Relaxed structures from a DFT study of the C40 TaSi2(0001) / 7 atomic planes of N-terminated rock-salt TiN(111) / C40 TaSi2(0001) junction

They can include metastable forms and reference structures, such as a clean host or a free molecule. Learned potentials proposed many of the starting structures, and made any amorphous part.

The stack (28 N, 60 Si, 30 Ta and 21 Ti atoms), relaxed in r2SCAN under constraints:
139
Lattice="8.1548 0 0 -4.0774 7.0623 0 0 0 42" pbc="T T F"
Si 0.741 1.177 6.5
Si 3.336 1.177 6.5
Ta 6.116 1.177 6.5
Si -0.741 3.531 6.5
Ta 2.039 3.531 6.5
Si 4.819 3.531 6.5
Ta -2.039 5.885 6.5
Si 0.741 5.885 6.5
Si 3.336 5.885 6.5
Ta 4.077 0 8.698
Si 1.39 0.054 8.698
Si 2.687 2.3 8.698
Ta 0 2.354 8.698
Si 5.467 2.408 8.698
Si -1.39 4.655 8.698
Ta 4.077 4.708 8.698
Si 1.39 4.762 8.698
Si 2.687 7.009 8.698
Ta 0 0.002 10.914
Si 2.676 0.053 10.885
Si 1.391 2.316 10.915
Ta 4.081 2.366 10.884
Si 6.759 2.403 10.902
Si -2.681 4.661 10.896
Ta -0.004 4.698 10.882
Si 2.685 4.746 10.913
Si 1.401 7.011 10.888
Si 3.327 1.18 13.03
Si 0.741 5.885 13.031
Si 0.727 1.211 13.149
Ta 6.12 1.166 13.105
Si -0.734 3.519 13.119
Si 4.82 3.541 13.099
Ta -2.045 5.893 13.095
Si 3.34 5.857 13.139
Ta 2.034 3.533 13.168
Ta 4.073 0.004 15.16
Si 1.364 0.154 15.346
Si 2.946 2.345 15.332
Si 5.505 2.351 15.313
Si -1.417 4.74 15.328
Si 1.116 4.734 15.339
Si 2.749 6.878 15.348
Ta 4.133 4.735 15.414
Ta -0.035 2.315 15.509
N 6.401 2.088 16.949
N 3.409 3.109 16.937
N -2.313 4.971 16.94
N 1.087 0.989 17.014
N 0.689 3.985 16.965
N 3 6.07 16.987
N 0.046 7.043 17.21
Ti -1.716 6.724 18.02
Ti 7.558 0.666 18.128
Ti 4.683 1.669 18.055
Ti 1.767 2.679 18.108
Ti -1.136 3.706 18.143
Ti 4.087 4.715 18.227
Ti 1.186 5.739 18.165
N 5.85 0.33 19.331
N 2.928 1.344 19.312
N 0.018 2.36 19.306
N 5.251 3.359 19.32
N 2.345 4.359 19.341
N -0.584 5.374 19.318
N -3.466 6.394 19.332
Ti 4.095 0.003 20.502
Ti 1.153 0.994 20.522
Ti 6.406 2.024 20.482
Ti 3.522 3.012 20.542
Ti -2.307 5.058 20.549
Ti 0.616 4.041 20.552
Ti 2.942 6.026 20.557
N 7.596 0.67 21.721
N 4.673 1.671 21.719
N -1.143 3.69 21.725
N 4.091 4.719 21.739
N 1.171 5.715 21.735
N -1.721 6.728 21.744
N 1.764 2.681 21.753
Ti 5.856 0.343 22.828
Ti 2.919 1.333 22.928
Ti 5.265 3.374 22.889
Ti 2.369 4.371 22.925
Ti 0.01 2.382 22.962
Ti -0.564 5.356 22.997
Ti -3.473 6.359 23.004
N -2.309 5.02 23.851
N 4.114 0.122 24.112
N 1.125 1.07 24.053
N 6.479 1.956 24.069
N 3.513 2.909 24.095
N 0.639 4.09 24.106
N 2.884 6.015 24.126
Ta 5.874 0.294 25.646
Ta 1.713 2.735 25.55
Si 3.22 0.136 25.71
Si 0.55 0.418 25.718
Si -1.144 2.597 25.711
Si 4.388 2.902 25.709
Si 3.085 5.114 25.743
Si 0.446 5.002 25.762
Ta -2.32 5.055 25.897
Si 1.033 1.549 27.913
Ta 3.784 1.528 27.879
Si 6.553 1.502 27.923
Si 2.474 3.863 27.947
Ta -0.305 3.866 27.957
Si 5.081 3.884 28.028
Si -1.582 6.234 28.031
Si 1.01 6.239 27.967
Ta 3.795 6.242 27.961
Si 4.432 0.31 30.142
Si 3.141 2.744 30.138
Ta 1.748 0.36 30.172
Si 7.223 0.396 30.162
Si 0.355 2.651 30.159
Ta 5.828 2.69 30.168
Si 4.421 5.008 30.168
Si -0.923 5.104 30.167
Ta 1.75 5.055 30.173
Si 3.139 0.294 32.362
Ta 5.826 0.347 32.362
Si 0.359 0.401 32.362
Si -0.938 2.648 32.362
Ta 1.749 2.701 32.362
Si 4.436 2.755 32.362
Si 3.139 5.002 32.362
Ta -2.329 5.056 32.362
Si 0.359 5.109 32.362
Si 1.007 1.524 34.561
Ta 3.788 1.524 34.561
Si 6.568 1.524 34.561
Ta -0.29 3.878 34.561
Si 2.49 3.878 34.561
Si 5.085 3.878 34.561
Si -1.587 6.233 34.561
Si 1.007 6.233 34.561
Ta 3.788 6.233 34.561

The stack (28 N, 60 Si, 30 Ta and 21 Ti atoms), relaxed in r2SCAN under constraints:
139
Lattice="8.1548 0 0 -4.0774 7.0623 0 0 0 42" pbc="T T F"
Si 0.741 1.177 6.5
Si 3.336 1.177 6.5
Ta 6.116 1.177 6.5
Si -0.741 3.531 6.5
Ta 2.039 3.531 6.5
Si 4.819 3.531 6.5
Ta -2.039 5.885 6.5
Si 0.741 5.885 6.5
Si 3.336 5.885 6.5
Ta 4.077 0 8.698
Si 1.39 0.054 8.698
Si 2.687 2.3 8.698
Ta 0 2.354 8.698
Si 5.467 2.408 8.698
Si -1.39 4.655 8.698
Ta 4.077 4.708 8.698
Si 1.39 4.762 8.698
Si 2.687 7.009 8.698
Si 2.687 0.038 10.915
Si 1.401 2.301 10.885
Ta 4.078 2.352 10.913
Si 6.753 2.404 10.889
Si -2.685 4.669 10.913
Ta 0.004 4.719 10.883
Si 2.681 4.757 10.896
Si 1.396 7.014 10.903
Ta 4.074 7.05 10.883
Si 0.751 1.173 13.029
Si -0.742 3.53 13.031
Ta 6.112 1.189 13.109
Ta 2.045 3.526 13.092
Si 4.813 3.56 13.139
Si 0.733 5.901 13.117
Si 3.335 5.878 13.101
Si 3.351 1.143 13.15
Ta -2.034 5.884 13.168
Ta 0.011 2.351 15.158
Si 1.127 0.006 15.333
Si 6.726 0.004 15.321
Si 2.708 2.204 15.344
Si -1.121 4.679 15.334
Si 1.414 4.677 15.323
Si 5.4 2.539 15.353
Ta 4.018 4.678 15.416
Ta 4.109 0.04 15.514
N 2.309 4.452 16.938
N -3.415 6.3 16.933
N 5.832 0.263 16.959
N 2.994 1.355 17.008
N 5.151 3.336 16.998
N -0.689 5.424 16.964
N -0.061 2.376 17.209
Ti 1.72 2.679 17.985
Ti 7.541 0.7 18.085
Ti 4.663 1.669 18.127
Ti 1.133 5.689 18.141
Ti -1.772 6.724 18.104
Ti -1.195 3.679 18.17
Ti 4.059 4.71 18.232
N 4.065 0.001 19.306
N 1.132 1.003 19.305
N 6.378 2.016 19.335
N 3.462 3.024 19.327
N 0.573 4.038 19.326
N -2.346 5.048 19.335
N 2.892 6.047 19.332
Ti 5.837 0.321 20.521
Ti 2.882 1.358 20.506
Ti -0.019 2.369 20.507
Ti 2.297 4.353 20.55
Ti -0.633 5.415 20.537
Ti -3.525 6.371 20.516
Ti 5.234 3.351 20.572
N 7.545 0.679 21.726
N 4.63 1.676 21.742
N 1.729 2.681 21.73
N -1.174 3.686 21.741
N 4.05 4.71 21.733
N -1.77 6.737 21.716
N 1.137 5.711 21.755
Ti 1.143 0.987 22.821
Ti 4.07 0.014 22.941
Ti 0.532 4.027 22.915
Ti -2.365 5.035 22.899
Ti 6.37 2.038 23.028
Ti 3.468 3.063 22.986
Ti 2.898 6.022 22.96
N 5.219 3.38 23.852
N 5.858 0.269 24.054
N 2.867 1.219 24.113
N 0.027 2.396 24.119
N 2.263 4.317 24.108
N -0.606 5.495 24.094
N -3.572 6.445 24.074
Ta 1.19 5.678 25.549
Ta 1.105 1.054 25.645
Si 6.434 0.93 25.725
Si 3.76 1.208 25.711
Si -0.181 3.292 25.742
Si -1.48 5.498 25.708
Si 4.047 5.811 25.714
Si 2.456 3.406 25.757
Ta 5.225 3.35 25.899
Si 0.431 4.541 27.945
Si -3.646 6.905 27.922
Ta -0.878 6.877 27.876
Si 1.872 6.857 27.915
Ta -0.887 2.164 27.963
Si 1.895 2.167 27.966
Si 4.487 2.172 28.031
Si -2.175 4.519 28.029
Ta 3.211 4.54 27.954
Si 2.55 1.033 30.141
Si -0.235 5.662 30.137
Si -0.24 0.947 30.162
Ta 5.234 0.983 30.171
Si 3.828 3.303 30.166
Si -1.516 3.398 30.169
Ta 1.156 3.351 30.173
Ta -2.923 5.716 30.167
Si 2.551 5.754 30.158
Si 6.624 0.943 32.362
Ta 1.156 0.996 32.362
Si 3.844 1.05 32.362
Si 2.546 3.297 32.362
Si -0.234 3.404 32.362
Ta 5.234 3.35 32.362
Si -1.531 5.651 32.362
Ta 1.156 5.705 32.362
Si 3.844 5.758 32.362
Ta -0.882 2.173 34.56
Si 1.898 2.173 34.56
Si 4.492 2.173 34.56
Si -2.18 4.527 34.56
Si 0.415 4.527 34.56
Ta 3.195 4.527 34.56
Si -3.663 6.882 34.56
Ta -0.882 6.882 34.56
Si 1.898 6.882 34.56

The stack (28 N, 58 Si, 29 Ta and 21 Ti atoms), relaxed in r2SCAN under constraints:
136
Lattice="8.1548 0 0 -4.0774 7.0623 0 0 0 42" pbc="T T F"
Si 0.741 1.177 6.5
Si 3.336 1.177 6.5
Ta 6.116 1.177 6.5
Si -0.741 3.531 6.5
Ta 2.039 3.531 6.5
Si 4.819 3.531 6.5
Ta -2.039 5.885 6.5
Si 0.741 5.885 6.5
Si 3.336 5.885 6.5
Ta 4.077 0 8.698
Si 1.39 0.054 8.698
Si 2.687 2.3 8.698
Ta 0 2.354 8.698
Si 5.467 2.408 8.698
Si -1.39 4.655 8.698
Ta 4.077 4.708 8.698
Si 1.39 4.762 8.698
Si 2.687 7.009 8.698
Ta 0.004 0.012 10.885
Si 2.681 0.049 10.902
Si 1.396 2.306 10.897
Ta 4.073 2.344 10.883
Si 6.763 2.393 10.914
Si -2.676 4.658 10.889
Ta -0.001 4.71 10.914
Si 2.677 4.761 10.886
Si 1.391 7.025 10.916
Si 4.821 3.531 13.031
Si 3.327 5.889 13.032
Si 0.744 1.185 13.101
Si 3.344 1.163 13.118
Si -0.737 3.503 13.139
Ta 2.034 3.538 13.094
Ta -2.034 5.874 13.107
Ta 6.113 1.178 13.17
Si 0.728 5.919 13.15
Ta 4.07 4.712 15.159
Si 2.662 2.382 15.321
Si 5.195 2.38 15.338
Si 1.363 4.863 15.348
Si -2.65 7.059 15.319
Si 2.952 7.055 15.337
Ta 0.058 2.383 15.413
Si -1.323 4.525 15.352
Ta -0.036 7.023 15.505
N 7.49 0.76 16.938
N 1.761 2.618 16.932
N 4.767 1.631 16.959
N -1.079 3.724 16.993
N 1.087 5.701 17.009
N -1.758 6.801 16.955
N 4.114 4.698 17.211
Ti 2.344 4.366 18.006
Ti 5.852 0.346 18.13
Ti 2.928 1.373 18.14
Ti -0.589 5.394 18.134
Ti -3.471 6.359 18.069
Ti 0.013 2.351 18.226
Ti 5.277 3.379 18.151
N 4.101 0.002 19.303
N 1.174 1.004 19.331
N 6.414 2.014 19.341
N 3.488 3.031 19.323
N 0.609 4.046 19.337
N -2.315 5.057 19.328
N 2.932 6.068 19.316
Ti 4.687 1.669 20.502
Ti 1.763 2.701 20.537
Ti -1.184 3.685 20.531
Ti 4.086 4.71 20.501
Ti -1.727 6.764 20.492
Ti 7.584 0.701 20.577
Ti 1.19 5.709 20.555
N 5.874 0.351 21.75
N 2.94 1.35 21.724
N 5.255 3.367 21.696
N 2.336 4.389 21.741
N -0.558 5.396 21.724
N -3.522 6.396 21.74
N 0.002 2.335 21.755
Ti 3.492 3.064 22.848
Ti 4.149 0.044 22.915
Ti 0.542 3.986 22.878
Ti -2.302 5.177 22.903
Ti 1.179 0.952 22.98
Ti 6.417 2.045 22.971
Ti 2.94 5.997 23.102
N 4.209 4.593 23.985
N 1.104 5.71 23.964
N 7.593 0.73 24.093
N 1.834 2.603 24.087
N -1.327 3.748 24.095
N -1.736 6.727 24.096
N 4.669 1.917 24.271
Si 5.22 3.552 25.045
Ta 3.02 1.166 25.333
Ta -0.562 5.371 25.287
Si 2.016 5.512 25.511
Si 1.337 3.273 25.653
Si 7.484 0.65 25.821
Si -1.487 6.562 27.484
Si 4.056 1.904 27.622
Si 6.665 1.961 27.586
Si -0.114 4.199 27.611
Si 2.715 4.245 27.583
Ta 5.396 4.209 27.629
Ta 1.274 6.628 27.614
Ta 1.257 1.828 27.668
Si 4.104 6.439 27.654
Si 1.908 0.625 29.843
Si 4.7 0.745 29.822
Ta 7.381 0.677 29.812
Ta 3.301 3.039 29.85
Si 0.632 3.083 29.832
Ta -0.775 5.409 29.842
Si 1.9 5.36 29.807
Si 5.976 3.008 29.85
Si 4.721 5.417 29.859
Si 0.62 0.644 32.035
Ta 3.307 0.697 32.035
Si 5.995 0.751 32.035
Si 4.697 2.998 32.035
Ta -0.77 3.051 32.035
Si 1.917 3.105 32.035
Si 0.62 5.352 32.035
Ta 3.307 5.405 32.035
Si -2.16 5.459 32.035
Ta 1.269 1.874 34.233
Si 4.049 1.874 34.233
Si 6.643 1.874 34.233
Si -0.029 4.228 34.233
Si 2.566 4.228 34.233
Ta 5.346 4.228 34.233
Si -1.512 6.582 34.233
Ta 1.269 6.582 34.233
Si 4.049 6.582 34.233

The stack (28 N, 58 Si, 29 Ta and 21 Ti atoms), relaxed in r2SCAN under constraints:
136
Lattice="8.1548 0 0 -4.0774 7.0623 0 0 0 42" pbc="T T F"
Si 0.741 1.177 6.5
Si 3.336 1.177 6.5
Ta 6.116 1.177 6.5
Si -0.741 3.531 6.5
Ta 2.039 3.531 6.5
Si 4.819 3.531 6.5
Ta -2.039 5.885 6.5
Si 0.741 5.885 6.5
Si 3.336 5.885 6.5
Ta 4.077 0 8.698
Si 1.39 0.054 8.698
Si 2.687 2.3 8.698
Ta 0 2.354 8.698
Si 5.467 2.408 8.698
Si -1.39 4.655 8.698
Ta 4.077 4.708 8.698
Si 1.39 4.762 8.698
Si 2.687 7.009 8.698
Si 2.686 0.037 10.915
Si 1.401 2.302 10.885
Ta 4.078 2.352 10.914
Si 6.754 2.405 10.889
Si -2.685 4.67 10.913
Ta 0.004 4.718 10.882
Si 2.681 4.756 10.896
Si 1.396 7.012 10.902
Ta 4.074 7.051 10.884
Si 0.753 1.174 13.031
Si -0.743 3.53 13.032
Si 3.351 1.142 13.149
Ta 6.11 1.188 13.104
Ta 2.045 3.526 13.095
Si 4.814 3.56 13.14
Si 0.732 5.899 13.117
Si 3.334 5.877 13.099
Ta -2.034 5.883 13.169
Ta 0.008 2.349 15.158
Si 1.132 0.006 15.327
Si 6.726 0.006 15.312
Si 2.711 2.202 15.344
Si -1.119 4.682 15.343
Si 1.414 4.679 15.326
Si 5.407 2.541 15.352
Ta 4.022 4.681 15.417
Ta 4.113 0.041 15.513
N 2.311 4.455 16.938
N -3.409 6.3 16.931
N 5.826 0.263 16.956
N 2.994 1.356 17.012
N 5.149 3.337 17
N -0.691 5.428 16.972
N -0.057 2.378 17.211
Ti 7.534 0.697 18.031
Ti 1.723 2.698 17.979
Ti 4.661 1.679 18.131
Ti -1.78 6.742 18.103
Ti -1.186 3.681 18.18
Ti 4.074 4.702 18.227
Ti 1.143 5.7 18.158
N 4.067 0.003 19.304
N 1.143 0.999 19.306
N 6.384 2.017 19.336
N 3.457 3.025 19.332
N 0.569 4.035 19.317
N -2.349 5.052 19.336
N 2.892 6.055 19.325
Ti 5.837 0.327 20.538
Ti 2.928 1.359 20.532
Ti 0.009 2.345 20.49
Ti 2.267 4.34 20.541
Ti -0.643 5.415 20.535
Ti -3.544 6.354 20.534
Ti 5.213 3.377 20.595
N 7.564 0.662 21.72
N 1.712 2.7 21.734
N -1.203 3.684 21.737
N 4.068 4.698 21.737
N -1.755 6.742 21.723
N 4.64 1.7 21.762
N 1.12 5.736 21.754
Ti 1.151 0.979 22.773
Ti 4.112 0.019 22.916
Ti 6.322 2.027 22.937
Ti 3.478 3.09 22.922
Ti 0.453 4.135 22.884
Ti -2.324 5.056 22.944
Ti 2.925 5.992 22.889
N 5.217 3.325 24.042
N 6.064 0.345 24.129
N -0.637 5.385 24.079
N -3.556 6.478 24.075
N 0.059 2.171 24.178
N 2.069 4.257 24.229
N 2.71 1.556 24.281
Si 7.646 0.624 25.03
Si 1.549 2.747 25.032
Ta 0.994 5.919 25.303
Ta -2 6.161 25.536
Si 3.707 1.108 25.743
Si 5.368 3.634 25.747
Si 1.112 2.793 27.376
Si 6.594 2.593 27.549
Si 5.232 0.337 27.583
Ta 7.865 0.32 27.596
Si 2.398 5.025 27.553
Si 4.989 5.103 27.597
Si 2.438 0.377 27.681
Ta 3.854 2.699 27.719
Ta -0.337 5.041 27.7
Si 4.46 1.463 29.843
Si -0.899 1.559 29.819
Ta 1.762 1.558 29.827
Si 0.368 3.835 29.847
Si 3.151 3.949 29.846
Ta 5.848 3.885 29.8
Si 4.437 6.197 29.831
Si -0.917 6.303 29.846
Ta 1.765 6.222 29.861
Si 3.158 1.484 32.039
Ta 5.845 1.537 32.039
Si 0.377 1.591 32.039
Si -0.92 3.838 32.039
Ta 1.768 3.891 32.039
Si 4.455 3.945 32.039
Ta -2.31 6.245 32.039
Si 3.158 6.192 32.039
Si 0.377 6.299 32.039
Si 2.509 0.36 34.237
Si 5.103 0.36 34.237
Ta 7.884 0.36 34.237
Si 1.026 2.714 34.237
Ta 3.806 2.714 34.237
Si 6.586 2.714 34.237
Ta -0.271 5.068 34.237
Si 2.509 5.068 34.237
Si 5.103 5.068 34.237

The stack (28 N, 58 Si, 29 Ta and 21 Ti atoms), relaxed in r2SCAN under constraints:
136
Lattice="8.1548 0 0 -4.0774 7.0623 0 0 0 42" pbc="T T F"
Si 0.741 1.177 6.5
Si 3.336 1.177 6.5
Ta 6.116 1.177 6.5
Si -0.741 3.531 6.5
Ta 2.039 3.531 6.5
Si 4.819 3.531 6.5
Ta -2.039 5.885 6.5
Si 0.741 5.885 6.5
Si 3.336 5.885 6.5
Ta 4.077 0 8.698
Si 1.39 0.054 8.698
Si 2.687 2.3 8.698
Ta 0 2.354 8.698
Si 5.467 2.408 8.698
Si -1.39 4.655 8.698
Ta 4.077 4.708 8.698
Si 1.39 4.762 8.698
Si 2.687 7.009 8.698
Ta 0.004 0.011 10.885
Si 2.682 0.05 10.902
Si 1.397 2.307 10.898
Ta 4.073 2.343 10.881
Si 6.763 2.392 10.914
Si -2.677 4.655 10.888
Ta 0 4.71 10.914
Si 2.675 4.76 10.886
Si 1.39 7.023 10.916
Si 4.819 3.531 13.031
Si 3.326 5.888 13.03
Si 0.743 1.187 13.099
Si 3.343 1.166 13.118
Si -0.738 3.504 13.14
Ta 2.032 3.54 13.102
Ta -2.037 5.875 13.099
Ta 6.111 1.178 13.17
Si 0.725 5.919 13.153
Ta 4.078 4.716 15.157
Si 2.661 2.383 15.331
Si 5.195 2.379 15.343
Si -2.653 7.06 15.305
Si 2.944 7.051 15.331
Ta 0.054 2.381 15.414
Si -1.332 4.523 15.352
Si 1.354 4.867 15.354
Ta -0.043 7.026 15.508
N 7.488 0.753 16.933
N 1.764 2.622 16.938
N 4.77 1.63 16.968
N -1.074 3.717 16.993
N 1.096 5.694 17.014
N -1.752 6.797 16.951
N 4.119 4.677 17.205
Ti -3.476 6.366 18.013
Ti 5.864 0.335 18.126
Ti 2.944 1.345 18.141
Ti 2.356 4.352 18.068
Ti -0.588 5.38 18.127
Ti 0.021 2.364 18.225
Ti 5.258 3.379 18.176
N 4.094 0 19.307
N 1.183 1.005 19.323
N 6.424 2.006 19.334
N 3.499 3.021 19.334
N 0.605 4.042 19.345
N -2.303 5.041 19.335
N 2.94 6.048 19.309
Ti 7.593 0.656 20.522
Ti 4.679 1.688 20.519
Ti 4.106 4.721 20.509
Ti 1.147 5.703 20.523
Ti -1.756 6.724 20.513
Ti 1.781 2.739 20.574
Ti -1.121 3.638 20.565
N 5.863 0.316 21.717
N 2.91 1.352 21.731
N 0.04 2.384 21.744
N 5.247 3.361 21.74
N -0.556 5.38 21.732
N -3.47 6.371 21.719
N 2.348 4.351 21.762
Ti 2.939 6.007 22.85
Ti 1.138 1.032 22.868
Ti 6.472 2.001 22.892
Ti -2.26 5.05 22.921
Ti 4.125 0.05 22.959
Ti 3.52 2.954 23.006
Ti 0.549 4.13 23.124
N -1.686 6.702 23.911
N 7.559 0.659 23.993
N 1.187 5.769 24.033
N 4.692 1.671 24.124
N 1.75 2.724 24.12
N -1.215 3.675 24.118
N 4.187 4.624 24.141
Ta 5.793 0.249 25.296
Ta 5.407 3.21 25.313
Si 0.176 0.524 25.604
Si -1.618 6.893 25.608
Si 3.572 5.26 25.691
Si 1.607 2.665 25.859
Si 4.882 1.595 27.572
Ta -0.55 1.641 27.704
Ta 3.509 3.915 27.75
Si -1.813 3.98 27.659
Si 0.768 4.036 27.677
Si -3.277 6.338 27.736
Si 2.098 6.269 27.68
Si 2.265 1.507 27.796
Ta -0.543 6.334 27.787
Si 0.074 0.396 29.92
Ta 5.559 0.431 29.942
Si 4.173 2.725 29.932
Si -1.198 2.835 29.913
Ta 1.483 2.787 29.934
Ta -2.591 5.131 29.933
Si 2.886 5.173 29.925
Si 2.898 0.461 29.968
Si 0.083 5.081 29.963
Ta 1.488 0.422 32.136
Si 6.955 0.369 32.136
Si 4.175 0.476 32.136
Si 2.878 2.723 32.136
Si 0.098 2.83 32.136
Ta 5.565 2.776 32.136
Si -1.2 5.077 32.136
Ta 1.488 5.13 32.136
Si 4.175 5.184 32.136
Ta -0.551 1.599 34.334
Si 2.229 1.599 34.334
Si 4.824 1.599 34.334
Si -1.848 3.953 34.334
Si 0.746 3.953 34.334
Ta 3.526 3.953 34.334
Si -3.331 6.307 34.334
Ta -0.551 6.307 34.334
Si 2.229 6.307 34.334

One of the parted halves (28 N, 30 Si, 15 Ta and 21 Ti atoms), relaxed in r2SCAN with the first 18 atoms held:
94
Lattice="8.1548 0 0 -4.0774 7.0623 0 0 0 42" pbc="T T F"
Si 0.741 1.177 6.5
Si 3.336 1.177 6.5
Ta 6.116 1.177 6.5
Si -0.741 3.531 6.5
Ta 2.039 3.531 6.5
Si 4.819 3.531 6.5
Ta -2.039 5.885 6.5
Si 0.741 5.885 6.5
Si 3.336 5.885 6.5
Ta 4.077 0 8.698
Si 1.39 0.054 8.698
Si 2.687 2.3 8.698
Ta 0 2.354 8.698
Si 5.467 2.408 8.698
Si -1.39 4.655 8.698
Ta 4.077 4.708 8.698
Si 1.39 4.762 8.698
Si 2.687 7.009 8.698
Ta 0.001 0 10.914
Si 2.678 0.051 10.886
Si 1.391 2.314 10.916
Ta 4.082 2.364 10.884
Si 6.76 2.4 10.903
Si -2.679 4.659 10.897
Ta -0.003 4.696 10.882
Si 2.685 4.745 10.913
Si 1.402 7.009 10.889
Si 3.333 1.177 13.029
Si 0.743 5.882 13.032
Ta 6.124 1.162 13.108
Si -0.731 3.514 13.119
Si 4.824 3.537 13.098
Ta -2.042 5.89 13.097
Si 3.343 5.852 13.135
Si 0.729 1.207 13.154
Ta 2.037 3.528 13.17
Ta 4.077 0.004 15.163
Si 1.361 0.149 15.345
Si 2.957 2.344 15.334
Si 5.506 2.354 15.315
Si -1.412 4.733 15.327
Si 1.124 4.733 15.337
Si 2.751 6.868 15.347
Ta 4.139 4.733 15.408
Ta -0.033 2.319 15.51
N 6.399 2.086 16.949
N 3.418 3.11 16.938
N -2.317 4.974 16.933
N 1.091 0.98 17.002
N 0.694 3.988 16.964
N 2.999 6.072 16.991
N 0.043 7.038 17.205
Ti 7.548 0.671 18.118
Ti 4.687 1.654 18.064
Ti 1.772 2.664 18.092
Ti -1.138 3.725 18.135
Ti -1.726 6.721 18.052
Ti 4.095 4.706 18.22
Ti 1.19 5.727 18.159
N 5.851 0.332 19.349
N 2.938 1.354 19.326
N 0.022 2.352 19.317
N 5.254 3.352 19.345
N -0.578 5.371 19.344
N 2.34 4.366 19.36
N -3.469 6.391 19.354
Ti 6.394 2.033 20.533
Ti 0.018 7.058 20.531
Ti 1.166 0.987 20.551
Ti 3.527 3.024 20.576
Ti 0.633 4.02 20.571
Ti -2.268 5.056 20.587
Ti 2.933 6.059 20.62
N 7.595 0.662 21.661
N 4.677 1.681 21.665
N 1.762 2.679 21.656
N -1.144 3.7 21.653
N 4.094 4.705 21.658
N 1.188 5.71 21.665
N -1.734 6.727 21.664
Ti 5.839 0.334 23.205
Ti 2.932 1.337 23.193
Ti 0.02 2.346 23.199
Ti 5.26 3.355 23.207
Ti 2.348 4.367 23.221
Ti -0.561 5.377 23.207
Ti -3.474 6.388 23.215
N 1.185 1.007 23.902
N 6.427 2.013 23.897
N 3.513 3.019 23.901
N 0.6 4.027 23.901
N -2.31 5.038 23.899
N 2.93 6.051 23.905
N 0.016 7.058 23.901

One of the parted halves (30 Si and 15 Ta atoms), relaxed in r2SCAN with the first 18 atoms held:
45
Lattice="8.1548 0 0 -4.0774 7.0623 0 0 0 42" pbc="T T F"
Si 3.139 0.294 32.362
Ta 5.826 0.347 32.362
Si 0.359 0.401 32.362
Si -0.938 2.648 32.362
Ta 1.749 2.701 32.362
Si 4.436 2.755 32.362
Si 3.139 5.002 32.362
Ta -2.329 5.056 32.362
Si 0.359 5.109 32.362
Si 1.007 1.524 34.561
Ta 3.788 1.524 34.561
Si 6.568 1.524 34.561
Ta -0.29 3.878 34.561
Si 2.49 3.878 34.561
Si 5.085 3.878 34.561
Si -1.587 6.233 34.561
Si 1.007 6.233 34.561
Ta 3.788 6.233 34.561
Si 0.406 0.31 25.663
Si 3.095 0.387 25.664
Si -0.985 2.728 25.668
Si 4.492 2.665 25.669
Si 0.413 5.024 25.666
Si 3.084 5.095 25.667
Ta 5.828 0.347 25.841
Ta 1.751 2.703 25.835
Ta -2.326 5.053 25.835
Si 0.998 1.527 27.936
Si 6.578 1.524 27.941
Si 2.501 3.878 27.938
Si 5.074 3.881 27.938
Si -1.578 6.233 27.936
Si 0.996 6.235 27.94
Ta 3.787 1.526 27.964
Ta -0.291 3.88 27.962
Ta 3.787 6.234 27.963
Ta 1.749 0.349 30.157
Si 4.444 0.3 30.156
Si 7.209 0.396 30.156
Si 0.366 2.654 30.154
Ta 5.826 2.702 30.157
Si 3.131 2.751 30.155
Si 4.444 5.008 30.155
Si -0.946 5.105 30.154
Ta 1.749 5.056 30.157
